Relaxed structures from a DFT study of these cases:
- the etch reaction ZnO(s) + 2 HCl(g) + 2 NH3(g) → ZnCl2(NH3)2(g) + H2O(g) of bulk ZnO (P63mc)
- the reaction Zn* + 2 HCl(g) + 2 NH3(g) → Zn vacancy holding 2 H + ZnCl2(NH3)2(g) at a top Zn atom (originally bonded to 3 O) on bare wurtzite ZnO(10-10)
- the reaction ZnCl2(NH3)2* + 2 H* (on O) → Zn vacancy holding 2 H + ZnCl2(NH3)2(g) at a top Zn atom (originally bonded to 3 O) on bare wurtzite ZnO(10-10)
- the reaction ZnCl2(NH3)* + NH3(g) → ZnCl2(NH3)2* at a top Zn atom (originally bonded to 3 O) on bare wurtzite ZnO(10-10)
- a top Zn atom (originally bonded to 3 O) carrying 2 Cl and 2 NH3 (the surface has 2 H on its O atoms) on bare wurtzite ZnO(10-10)
- a top Zn atom (originally bonded to 3 O) carrying 2 Cl and 1 NH3 (the surface has 2 H on its O atoms) on bare wurtzite ZnO(10-10)

They can include metastable forms and reference structures, such as a clean host or a free molecule. Learned potentials proposed many of the starting structures, and made any amorphous part.

A slab (2 Cl, 8 H, 2 N, 64 O and 64 Zn atoms), relaxed in r2SCAN+rVV10 with the first 64 atoms held:
140
Lattice="12.232 0 0 -5.4269 10.9622 0 0 0 30" pbc="T T F"
O 2.527 0.332 6
O 8.643 0.332 6
O 4.228 3.072 6
O 10.344 3.072 6
O -0.187 5.813 6
O 5.929 5.813 6
O 1.514 8.554 6
O 7.63 8.554 6
Zn 0.992 1.289 6.344
Zn 7.108 1.289 6.344
Zn 2.693 4.03 6.344
Zn 8.809 4.03 6.344
Zn -1.722 6.77 6.344
Zn 4.394 6.77 6.344
Zn -0.02 9.511 6.344
Zn 6.096 9.511 6.344
Zn 3.892 1.382 6.815
Zn 10.008 1.382 6.815
Zn -0.522 4.123 6.815
Zn 5.593 4.123 6.815
Zn 1.179 6.863 6.815
Zn 7.295 6.863 6.815
Zn -3.236 9.604 6.815
Zn 2.88 9.604 6.815
O 5.562 0.35 6.964
O 11.678 0.35 6.964
O 1.147 3.091 6.964
O 7.263 3.091 6.964
O 2.848 5.832 6.964
O 8.964 5.832 6.964
O -1.566 8.572 6.964
O 4.55 8.572 6.964
O 3.349 1.715 8.765
O 9.465 1.715 8.765
O -1.066 4.455 8.765
O 5.05 4.455 8.765
O 0.635 7.196 8.765
O 6.751 7.196 8.765
O -3.779 9.936 8.765
O 2.336 9.936 8.765
Zn 6.102 0.01 8.878
Zn 12.218 0.01 8.878
Zn 1.687 2.75 8.878
Zn 7.803 2.75 8.878
Zn 3.389 5.491 8.878
Zn 9.505 5.491 8.878
Zn -1.026 8.231 8.878
Zn 5.09 8.231 8.878
Zn 3.021 0.02 9.675
Zn 9.136 0.02 9.675
Zn 4.722 2.76 9.675
Zn 10.838 2.76 9.675
Zn 0.307 5.501 9.675
Zn 6.423 5.501 9.675
Zn 2.008 8.242 9.675
Zn 8.124 8.242 9.675
O 0.285 1.722 9.758
O 6.401 1.722 9.758
O 1.986 4.463 9.758
O 8.102 4.463 9.758
O -2.428 7.203 9.758
O 3.688 7.203 9.758
O -0.727 9.944 9.758
O 5.389 9.944 9.758
O 8.599 0.355 11.549
O 7.613 8.56 11.545
O 2.5 0.331 11.561
Zn 0.834 1.38 11.634
Zn 6.928 1.393 11.623
O 4.18 3.098 11.551
O 10.304 3.075 11.565
Zn 8.633 4.133 11.624
O -0.22 5.829 11.567
O 5.914 5.833 11.561
Zn -1.904 6.876 11.644
Zn 4.236 6.861 11.634
O 1.49 8.583 11.565
Zn -0.198 9.613 11.625
Zn 5.95 9.593 11.619
Zn 2.502 4.142 11.655
Zn 10.005 1.354 12.449
Zn -0.538 4.117 12.445
Zn 1.173 6.875 12.445
Zn 2.901 9.615 12.448
O 11.669 0.331 12.543
O 5.546 0.357 12.538
Zn 3.867 1.402 12.461
O 7.244 3.091 12.538
Zn 5.562 4.132 12.459
Zn 7.313 6.89 12.516
O 4.556 8.578 12.544
Zn -3.255 9.571 12.516
O 1.127 3.08 12.566
O 2.842 5.845 12.566
O 8.972 5.805 12.556
O -1.546 8.567 12.557
O 9.45 1.697 14.342
O 2.345 9.958 14.34
Zn 0.128 0.01 14.393
Zn 6.079 0.01 14.403
O 3.388 1.72 14.364
Zn 7.791 2.767 14.402
O 5.064 4.422 14.36
O -1.121 4.485 14.369
O 0.585 7.234 14.37
O 6.793 7.157 14.359
Zn 5.151 8.099 14.394
O -3.726 9.918 14.358
Zn 1.695 2.725 14.519
Zn 3.413 5.493 14.52
Zn 9.415 5.509 14.489
Zn -1.084 8.301 14.49
Zn -1.236 2.657 14.935
Zn 0.469 5.402 14.915
Zn 2.173 8.147 14.934
Zn 6.589 5.42 14.971
Zn -2.261 10.872 14.971
H -3.315 7.751 15.173
Zn 9.133 0.022 15.262
O 0.282 1.685 15.309
O 6.436 1.699 15.325
Zn 4.737 2.755 15.295
O 1.998 4.454 15.275
O -2.493 7.241 15.275
O 3.718 7.22 15.311
O 5.405 9.931 15.256
O 8.11 4.391 15.405
O -0.663 9.967 15.405
H 5.642 9.784 16.18
H 7.911 3.735 17.054
H -0.171 10.448 17.051
Zn 6.644 1.573 17.256
Cl 8.797 0.215 17.498
Cl 4.439 2.967 17.542
N 7.643 3.198 17.909
N 0.182 10.932 17.908
H 8.486 2.982 18.429
H 0.736 10.271 18.441
H 4.805 0.247 18.46
H 7.05 3.796 18.475

A molecule (2 Cl, 6 H, 2 N and 1 Zn atoms), relaxed in r2SCAN+rVV10:
11
pbc="F F F"
Zn -0.381 0.602 0.362
Cl -2.151 1.253 -0.742
Cl 0.599 1.211 2.217
N 1.154 0.848 -1.062
H 1.628 0.038 -1.445
H 1.855 1.432 -0.618
H 0.75 1.365 -1.836
N -0.783 -1.437 0.71
H -0.308 -2.147 0.165
H -1.779 -1.554 0.56
H -0.584 -1.611 1.689
